Relaxed structures from a DFT study of Fe on Ga's site at the As core of the 90° Shockley partial in GaAs (F-43m)

They can include metastable forms and reference structures, such as a clean host or a free molecule. Learned potentials proposed many of the starting structures, and made any amorphous part.

The defect in the dipole's cell (As288FeGa287, charge -1, net moment 4 μB), relaxed in r2SCAN:
576
Lattice="19.6274 -19.6999 0.0151 21.968 19.6999 -0.0305 0 0 16.0337" pbc="T T T"
Ga 22.722 -15.993 0.009
As 15.678 -13.53 0.01
As 22.625 -13.537 0.006
Ga 18.001 -12.709 0.011
As 10.98 -10.248 0.022
As 17.969 -10.249 0.008
Ga 20.291 -9.434 0.005
As 20.318 -6.976 0.009
Ga 22.636 -6.154 0.005
Ga 29.528 -6.22 0
Ga 8.595 -6.111 0.017
Ga 15.704 -6.139 0
As 29.555 -3.752 0
As 8.502 -3.655 0.017
As 22.766 -3.693 0.002
Ga 3.806 -2.862 0.014
Ga 18.195 -2.87 0
As 18.538 -0.425 -0.001
Ga 1.101 0.417 0.021
As 35.442 2.827 0.004
As 21.145 2.87 -0.005
Ga 16.643 3.749 -0.002
Ga 23.475 3.708 -0.007
Ga 37.753 3.711 -0.012
As 30.601 6.11 0.031
As 16.712 6.183 0.004
As 23.583 6.163 -0.003
Ga 19.004 6.99 -0.003
Ga 25.912 6.98 0.002
Ga 32.938 6.962 0
As 12.139 9.399 -0.012
As 19.024 9.436 0.001
As 25.947 9.441 -0.002
Ga 14.43 10.2 0.029
Ga 21.318 10.265 -0.007
Ga 28.272 10.266 0.01
As 21.28 12.72 -0.01
As 28.246 12.73 -0.006
Ga 16.692 13.459 -0.005
Ga 23.581 13.546 -0.013
As 23.47 16.001 -0.022
Ga 18.84 16.797 -0.021
As 3.444 -0.412 0.077
Ga 7.907 0.402 0.057
Ga 30.585 3.623 0.086
As 14.418 12.638 0.076
Ga 31.863 -3.029 0.208
Ga 13.891 0.616 0.268
As 32.425 -0.634 0.724
Ga 11.646 0.61 1.301
As 34.719 -0.62 1.741
Ga 12.178 -6.046 1.943
As 12.241 -3.565 1.851
As 28.79 -0.478 1.946
Ga 24.332 0.425 1.93
As 10.971 2.93 1.893
Ga 8.707 7.015 1.942
As 16.979 -16.815 2.012
Ga 19.285 -15.984 2.015
As 19.171 -13.532 2.012
As 26.048 -13.503 1.986
Ga 14.47 -12.742 2.016
Ga 21.478 -12.713 2.009
As 14.466 -10.26 2.009
As 21.442 -10.259 2.007
As 28.308 -10.256 1.984
Ga 30.622 -9.512 1.998
Ga 9.816 -9.384 2.03
Ga 16.802 -9.432 2.015
Ga 23.747 -9.432 2.004
As 30.605 -7.085 2.01
As 16.838 -6.964 2.02
As 23.772 -6.98 2.004
As 9.827 -6.893 2.016
Ga 19.176 -6.153 2.014
Ga 26.084 -6.181 1.991
As 5.023 -3.666 2.026
As 19.308 -3.693 2.017
As 26.168 -3.72 1.996
Ga 35.099 -3.042 2.007
Ga 21.647 -2.86 2.001
Ga 28.476 -2.943 2.003
Ga 14.687 -2.809 1.978
As 21.976 -0.41 1.984
Ga 17.505 0.409 2.03
Ga 39.266 0.431 1.972
As 4.238 2.874 1.998
As 17.72 2.866 2.002
As 24.639 2.874 1.987
Ga 34.15 3.574 2.009
Ga 20.022 3.697 2.002
Ga 27.01 3.673 1.998
Ga 6.493 3.758 1.959
Ga 13.216 3.814 1.969
As 27.088 6.143 2.001
As 34.1 6.076 1.995
As 13.274 6.23 2.003
As 20.13 6.152 2.001
Ga 29.435 6.948 2.041
Ga 15.577 6.98 2.011
Ga 22.436 6.988 2.002
As 15.585 9.414 2.027
As 22.473 9.446 2
As 29.462 9.436 2.014
Ga 17.872 10.237 2.009
Ga 24.786 10.275 2
As 17.838 12.685 2.01
As 24.761 12.736 1.995
Ga 20.118 13.523 1.998
Ga 27.078 13.574 2.001
As 20.001 15.977 1.983
Ga 22.279 16.818 1.98
As 21.953 19.275 1.985
Ga 32.891 -6.312 2.114
Ga 7.344 -2.787 2.063
As 15.215 -0.401 2.058
Ga 4.646 0.427 2.064
As 31.706 2.771 2.138
As 32.849 -3.878 2.237
As 7.029 -0.335 2.202
Ga 31.033 0.391 2.453
As 11.757 -0.36 3.633
Ga 11.193 -2.747 3.913
As 38.07 -0.43 3.915
Ga 27.649 0.401 3.901
Ga 35.685 0.411 3.879
Ga 9.859 3.802 3.923
As 9.847 6.233 3.94
As 20.439 -16.822 4.018
Ga 22.732 -15.992 4.021
As 15.675 -13.542 4.015
As 22.621 -13.542 4.014
Ga 18 -12.717 4.014
Ga 24.914 -12.719 4.007
As 10.98 -10.259 4.027
As 17.972 -10.259 4.013
As 24.869 -10.273 4.007
Ga 27.168 -9.477 3.997
Ga 13.304 -9.385 4.005
Ga 20.293 -9.441 4.011
As 20.33 -6.983 4.01
As 27.159 -7.044 4.005
As 13.321 -6.896 3.983
Ga 29.472 -6.341 4.012
Ga 22.647 -6.156 4.007
Ga 15.678 -6.108 4.021
Ga 8.672 -5.996 4.027
As 29.457 -3.923 4.001
As 36.232 -3.771 4.032
As 22.763 -3.7 4.002
As 15.779 -3.643 4.029
As 8.699 -3.489 4.031
Ga 3.781 -2.874 4.019
Ga 25.081 -2.881 3.998
Ga 18.163 -2.849 4.017
As 3.441 -0.419 4.017
As 25.349 -0.424 3.972
Ga 1.123 0.423 3.995
Ga 14.058 0.392 4.046
Ga 20.877 0.42 4.022
As 28.149 2.828 4.025
As 14.289 2.863 3.955
As 21.157 2.872 4.003
As 35.412 2.856 3.996
As 7.574 3 3.989
Ga 16.584 3.679 4.001
Ga 23.489 3.704 3.995
Ga 37.75 3.699 3.978
As 16.685 6.133 4.011
As 23.597 6.167 4
Ga 32.939 6.947 4.008
Ga 12.14 7.014 4.002
Ga 18.983 6.958 4.005
Ga 25.926 6.993 4.001
As 12.131 9.439 4.009
As 19.015 9.41 4.006
As 25.969 9.463 4.001
Ga 14.439 10.189 4.038
Ga 21.309 10.25 4.005
Ga 28.3 10.306 4.01
As 21.276 12.706 4
As 28.306 12.79 3.999
Ga 16.687 13.477 4.019
Ga 23.574 13.535 3.997
As 23.453 15.989 3.987
Ga 18.845 16.816 3.981
As 18.527 -0.407 4.075
Ga 30.568 3.611 4.133
As 30.595 6.1 4.073
As 14.423 12.619 4.08
Ga 31.667 -3.053 4.244
Ga 8.069 0.611 4.289
As 31.152 -0.644 4.772
Ga 10.309 0.6 5.326
As 28.849 -0.627 5.762
As 34.771 -0.484 5.928
Ga 39.245 0.419 5.929
As 10.941 2.922 5.905
As 16.957 -16.824 6.016
Ga 19.27 -15.995 6.02
As 19.161 -13.54 6.022
As 26.046 -13.501 6.026
Ga 14.507 -12.701 6.019
Ga 21.471 -12.722 6.02
As 21.434 -10.266 6.018
As 28.311 -10.258 6.004
As 14.484 -10.233 6.006
Ga 30.616 -9.486 6.031
Ga 9.817 -9.388 6.03
Ga 16.817 -9.423 6.015
Ga 23.738 -9.443 6.012
As 30.602 -7.057 6.038
As 16.852 -6.964 6.008
As 23.758 -6.993 6.014
As 9.827 -6.897 6.029
Ga 19.186 -6.153 6.011
Ga 26.069 -6.209 6.02
Ga 12.174 -6.049 6.008
As 26.13 -3.76 6.012
As 4.997 -3.696 6.015
As 19.319 -3.698 6.008
As 12.229 -3.562 6.006
Ga 28.433 -3.037 5.996
Ga 35.071 -2.951 6.02
Ga 21.657 -2.866 6.009
Ga 7.304 -2.807 6.014
As 21.991 -0.418 6.016
Ga 24.311 0.437 5.997
As 4.234 2.879 6.013
As 17.699 2.862 6.012
As 24.622 2.884 6.007
Ga 13.235 3.707 5.968
Ga 20.016 3.686 6.004
Ga 26.977 3.703 6
Ga 34.23 3.689 6.038
Ga 6.499 3.76 6.018
As 20.125 6.145 6.009
As 13.261 6.153 5.987
As 27.077 6.165 6.012
As 34.153 6.154 6.011
Ga 8.713 7.005 5.964
Ga 15.557 6.954 6.016
Ga 22.435 6.976 6.005
Ga 29.42 6.977 6.049
As 15.578 9.394 6.036
As 22.47 9.435 6.007
As 29.456 9.454 6.022
Ga 17.869 10.217 6.01
Ga 24.783 10.26 6.005
As 17.845 12.663 6.007
As 24.751 12.719 6
Ga 20.118 13.528 6.001
Ga 27.066 13.551 5.998
As 20.002 15.987 5.99
Ga 22.283 16.827 5.99
As 21.971 19.287 5.965
Ga 32.898 -6.301 6.096
Ga 14.643 -2.781 6.056
As 6.747 -0.398 6.094
Ga 4.467 0.417 6.055
Ga 17.329 0.418 6.072
As 32.861 -3.864 6.177
As 14.934 -0.332 6.198
As 31.905 2.822 6.153
Ga 32.543 0.436 6.467
As 10.198 -0.386 7.637
Ga 10.814 -2.771 7.913
As 25.51 -0.422 7.937
Ga 27.902 0.423 7.896
Ga 35.923 0.388 7.883
Ga 9.874 3.774 7.925
As 20.43 -16.824 8.027
Ga 22.722 -15.993 8.027
As 15.678 -13.53 8.027
As 22.625 -13.537 8.024
Ga 18.001 -12.709 8.028
Ga 24.909 -12.674 8.018
As 10.98 -10.248 8.038
As 17.969 -10.249 8.024
As 24.883 -10.232 8.018
Ga 13.314 -9.413 8.014
Ga 20.291 -9.434 8.023
Ga 27.191 -9.431 8.014
As 20.319 -6.976 8.019
As 27.206 -6.985 8.026
As 13.354 -6.94 7.99
Ga 22.637 -6.155 8.017
Ga 8.595 -6.111 8.034
Ga 15.704 -6.139 8.017
As 29.553 -3.751 8.044
As 36.223 -3.799 8.007
As 8.502 -3.655 8.034
As 15.833 -3.684 8.012
As 22.766 -3.693 8.016
Ga 3.806 -2.862 8.031
Ga 18.195 -2.869 8.017
Ga 25.091 -2.869 8.015
As 18.538 -0.425 8.017
As 38.22 -0.437 7.966
Ga 1.101 0.417 8.039
Ga 20.859 0.42 8.001
As 35.441 2.826 8.021
As 7.63 2.881 7.999
As 21.145 2.87 8.013
As 28.185 2.864 7.98
As 14.362 2.997 8.007
Ga 16.643 3.749 8.016
Ga 23.475 3.708 8.01
Ga 37.753 3.711 8.005
As 30.601 6.109 8.047
As 9.841 6.206 7.963
As 16.712 6.183 8.023
As 23.583 6.164 8.014
Ga 12.143 6.972 7.988
Ga 19.004 6.99 8.015
Ga 25.912 6.98 8.018
Ga 32.938 6.962 8.017
As 12.14 9.396 7.998
As 19.024 9.436 8.02
As 25.947 9.441 8.015
Ga 14.43 10.2 8.038
Ga 21.318 10.265 8.011
Ga 28.272 10.266 8.027
As 21.28 12.72 8.008
As 28.246 12.73 8.011
Ga 16.69 13.457 8.003
Ga 23.581 13.546 8.005
As 23.47 16.001 7.995
Ga 18.841 16.797 7.997
Ga 29.526 -6.219 8.055
As 3.443 -0.412 8.095
Ga 7.907 0.401 8.073
Ga 30.586 3.622 8.103
As 14.415 12.637 8.081
Ga 31.862 -3.031 8.242
Ga 13.89 0.616 8.286
As 32.423 -0.634 8.747
Ga 11.645 0.61 9.318
As 34.719 -0.623 9.758
As 12.242 -3.565 9.868
Ga 24.334 0.424 9.949
As 10.97 2.931 9.911
As 16.979 -16.816 10.029
Ga 19.284 -15.984 10.033
As 19.17 -13.532 10.029
As 26.049 -13.502 10.005
Ga 14.471 -12.742 10.033
Ga 21.477 -12.713 10.026
As 14.466 -10.259 10.026
As 21.44 -10.26 10.023
As 28.316 -10.247 10.012
Ga 30.63 -9.48 10.001
Ga 9.817 -9.384 10.047
Ga 16.802 -9.432 10.031
Ga 23.744 -9.43 10.026
As 30.59 -7.075 10.049
As 16.839 -6.964 10.035
As 23.759 -6.98 10.015
As 9.828 -6.892 10.033
Ga 19.178 -6.154 10.028
Ga 26.07 -6.185 10.038
Ga 12.179 -6.046 9.96
As 5.022 -3.666 10.043
As 19.309 -3.693 10.033
As 26.173 -3.721 10.013
Ga 35.088 -3.047 10.027
Ga 21.649 -2.862 10.019
Ga 14.688 -2.808 9.995
As 28.79 -0.467 9.96
As 21.977 -0.412 10
Ga 17.505 0.41 10.048
Ga 39.265 0.43 9.989
As 4.238 2.875 10.016
As 17.72 2.867 10.021
As 24.64 2.874 10.003
Ga 34.15 3.576 10.026
Ga 20.022 3.697 10.02
Ga 27.011 3.674 10.014
Ga 6.494 3.759 9.977
Ga 13.214 3.82 9.985
As 27.088 6.144 10.017
As 34.1 6.077 10.012
As 13.27 6.236 10.019
As 20.129 6.153 10.02
Ga 8.706 7.027 9.963
Ga 15.573 6.985 10.026
Ga 22.436 6.988 10.019
As 15.578 9.419 10.043
As 22.472 9.446 10.018
As 29.463 9.436 10.031
Ga 17.865 10.239 10.024
Ga 24.785 10.274 10.018
As 17.829 12.687 10.025
As 24.76 12.735 10.013
Ga 20.111 13.522 10.014
Ga 27.077 13.574 10.018
As 20 15.977 10.001
Ga 22.278 16.817 9.998
As 21.952 19.274 10.002
Ga 32.866 -6.327 10.118
Ga 28.484 -2.93 10.064
Ga 7.344 -2.787 10.08
As 15.215 -0.4 10.077
Ga 4.646 0.427 10.082
Ga 29.436 6.949 10.058
As 7.029 -0.335 10.219
As 31.708 2.773 10.155
As 32.844 -3.888 10.263
Ga 31.03 0.396 10.478
As 11.757 -0.359 11.65
Ga 11.194 -2.746 11.929
As 38.068 -0.43 11.932
Ga 27.65 0.408 11.918
Ga 35.682 0.411 11.895
Ga 9.859 3.807 11.94
As 20.438 -16.823 12.035
Ga 22.731 -15.993 12.038
As 15.675 -13.542 12.032
As 22.619 -13.543 12.031
Ga 17.999 -12.718 12.031
Ga 24.911 -12.716 12.024
As 10.981 -10.257 12.043
As 17.971 -10.259 12.03
As 24.871 -10.274 12.024
Ga 13.305 -9.384 12.022
Ga 20.292 -9.441 12.028
Ga 27.162 -9.439 12.013
As 20.325 -6.984 12.027
As 27.173 -7.018 12.022
As 13.323 -6.895 12
Fe 29.466 -6.363 12.033
Ga 22.641 -6.159 12.023
Ga 15.681 -6.108 12.037
Ga 8.673 -5.996 12.044
As 29.439 -3.982 12.012
As 36.229 -3.772 12.049
As 22.764 -3.701 12.019
As 15.781 -3.643 12.046
As 8.699 -3.489 12.048
Ga 3.781 -2.874 12.036
Ga 18.165 -2.85 12.034
Ga 25.084 -2.885 12.014
As 3.44 -0.419 12.034
As 25.352 -0.425 11.989
Ga 1.122 0.422 12.012
Ga 20.879 0.418 12.039
As 28.149 2.834 12.041
As 14.287 2.868 11.972
As 21.158 2.871 12.019
As 35.411 2.857 12.013
As 7.575 3 12.005
Ga 16.582 3.683 12.018
Ga 23.49 3.703 12.012
Ga 37.749 3.699 11.995
As 16.681 6.137 12.028
As 9.847 6.236 11.957
As 23.597 6.166 12.017
Ga 32.94 6.949 12.025
Ga 12.136 7.029 12.019
Ga 18.979 6.961 12.022
Ga 25.926 6.991 12.018
As 12.121 9.449 12.025
As 19.01 9.413 12.023
As 25.969 9.462 12.018
Ga 21.305 10.25 12.022
Ga 28.3 10.306 12.027
As 21.27 12.706 12.017
As 28.306 12.79 12.016
Ga 16.672 13.474 12.035
Ga 23.57 13.534 12.013
As 23.452 15.988 12.004
Ga 18.841 16.815 11.998
As 18.529 -0.407 12.091
Ga 14.057 0.396 12.063
Ga 30.569 3.614 12.149
As 30.596 6.102 12.09
Ga 14.428 10.198 12.055
As 14.409 12.625 12.096
Ga 31.624 -3.071 12.26
Ga 8.07 0.612 12.305
As 31.146 -0.647 12.792
Ga 10.309 0.602 13.343
As 28.846 -0.619 13.781
As 34.769 -0.483 13.944
Ga 39.244 0.419 13.945
As 10.941 2.924 13.921
As 16.956 -16.824 14.033
Ga 19.269 -15.996 14.037
As 19.16 -13.541 14.039
As 26.048 -13.499 14.04
Ga 14.507 -12.7 14.036
Ga 21.469 -12.722 14.036
As 21.432 -10.268 14.035
As 14.484 -10.232 14.023
As 28.318 -10.247 14.01
Ga 9.817 -9.388 14.047
Ga 16.817 -9.423 14.032
Ga 23.735 -9.441 14.023
As 16.853 -6.964 14.027
As 23.742 -6.993 14.037
As 30.597 -7.042 14.032
As 9.827 -6.897 14.045
Ga 19.188 -6.154 14.03
Ga 26.053 -6.216 14.006
Ga 12.175 -6.049 14.024
As 26.13 -3.762 14.028
As 4.997 -3.696 14.031
As 19.32 -3.698 14.025
As 12.229 -3.562 14.022
Ga 28.436 -3.034 13.97
Ga 35.061 -2.952 14.032
Ga 21.658 -2.868 14.025
Ga 7.304 -2.807 14.03
As 21.993 -0.42 14.034
Ga 24.313 0.435 14.013
As 4.234 2.88 14.03
As 17.698 2.863 14.027
As 24.623 2.883 14.025
Ga 13.233 3.714 13.985
Ga 20.016 3.686 14.02
Ga 26.978 3.702 14.019
Ga 6.5 3.762 14.034
As 20.124 6.146 14.025
As 13.256 6.161 14.005
As 27.078 6.164 14.031
As 34.153 6.155 14.028
Ga 8.712 7.019 13.977
Ga 15.553 6.959 14.033
Ga 22.434 6.976 14.021
As 22.469 9.435 14.023
As 29.457 9.455 14.039
Ga 17.864 10.219 14.028
Ga 24.782 10.26 14.021
As 17.837 12.665 14.025
As 24.75 12.719 14.016
Ga 20.111 13.528 14.018
Ga 27.065 13.551 14.014
As 20.001 15.987 14.006
Ga 22.282 16.826 14.007
As 21.97 19.286 13.982
Ga 30.623 -9.452 14.058
Ga 32.88 -6.315 14.129
Ga 14.643 -2.78 14.073
As 6.748 -0.398 14.111
Ga 4.468 0.417 14.072
Ga 17.329 0.418 14.087
Ga 34.231 3.691 14.055
Ga 29.421 6.977 14.066
As 15.572 9.4 14.053
As 32.856 -3.871 14.184
As 14.935 -0.332 14.213
As 31.906 2.826 14.17
Ga 32.54 0.438 14.477
As 10.198 -0.385 15.653
Ga 10.814 -2.771 15.929
Ga 27.905 0.419 15.909
Ga 35.923 0.389 15.898
Ga 9.874 3.775 15.94
As 20.43 -16.824 16.043
Ga 24.909 -12.674 16.031
As 24.883 -10.232 16.03
Ga 13.314 -9.413 16.032
Ga 27.191 -9.43 16.012
As 27.207 -6.984 16.021
As 13.354 -6.94 16.007
As 36.221 -3.798 16.019
As 15.833 -3.684 16.028
Ga 25.09 -2.868 16.021
As 25.511 -0.422 15.956
As 38.22 -0.437 15.982
Ga 20.86 0.42 16.016
As 7.63 2.881 16.015
As 28.185 2.861 16.002
As 14.362 2.998 16.022
As 9.842 6.207 15.975
Ga 12.143 6.975 16.011
